Ca2Zn2Sb2O (P63/mmc)

Ca2Zn2Sb2O was derived from Sr2Zn2Sb2O (P63/mmc; itself a constructed crystal) by replacing Sr by Ca.

Method
r2SCAN: meta-GGA DFT (our DFT code), gave the structure
HSE06: hybrid DFT (VASP), at the r2SCAN geometry
PBEsol: plane-wave DFT (our DFT code), relaxed for itself

Computing times, on virtual CPUs of a shared AMD EPYC server
Method | k-points | One run
r2SCAN (our DFT code) | 7×7×1 | 30 s on 1 CPU
PBEsol (our DFT code) | 7×7×1 | 26 s on 1 CPU
HSE12s (VASP) | 4×4×1 | not given
HSE06 (VASP) | 4×4×1 | not given
One run is the wall time to compute the 14-atom cell from scratch, at fixed geometry with those k-points, plus any analysis of its bands, orbitals and charges, which differs between methods.

Spin-orbit coupling is left out of the properties listed below, though the crystal holds Sb.

Structure
data_Ca2Zn2Sb2O
_symmetry_space_group_name_H-M 'P63/mmc'
_symmetry_Int_Tables_number 194
_cell_length_a 4.336
_cell_length_b 4.336
_cell_length_c 19.181
_cell_angle_alpha 90
_cell_angle_beta 90
_cell_angle_gamma 120
loop_
_atom_site_label
_atom_site_fract_x
_atom_site_fract_y
_atom_site_fract_z
O1 0.3333 0.6667 0.25
Zn1 0.3333 0.6667 0.1457
Ca1 0 0 0
Ca2 0 0 0.25
Sb1 0.6667 0.3333 0.105

Zn has 1 O at 2.00 and 3 Sb at 2.62 Å.

Properties
Band gap (eV): r2SCAN gives 0.81, HSE06 gives 1.07, PBEsol gives 0.44
Formation energy (eV/atom): r2SCAN gives −1.232, PBEsol gives −1.088
Volume per atom (Å³): r2SCAN gives 22.31, PBEsol gives 21.76
Bulk modulus (GPa): PBEsol gives 59
Harmonic-mean electron mass (m_e): r2SCAN gives 0.308, PBEsol gives 0.304
Harmonic-mean hole mass (m_e): r2SCAN gives 0.17, PBEsol gives 0.15

In r2SCAN the gap is indirect; the valence edge is mainly Sb p. mTASK in the program VASP has no result, as it failed a test of convergence.

Stability
At 0 K, r2SCAN finds no imaginary vibration at the zone centre.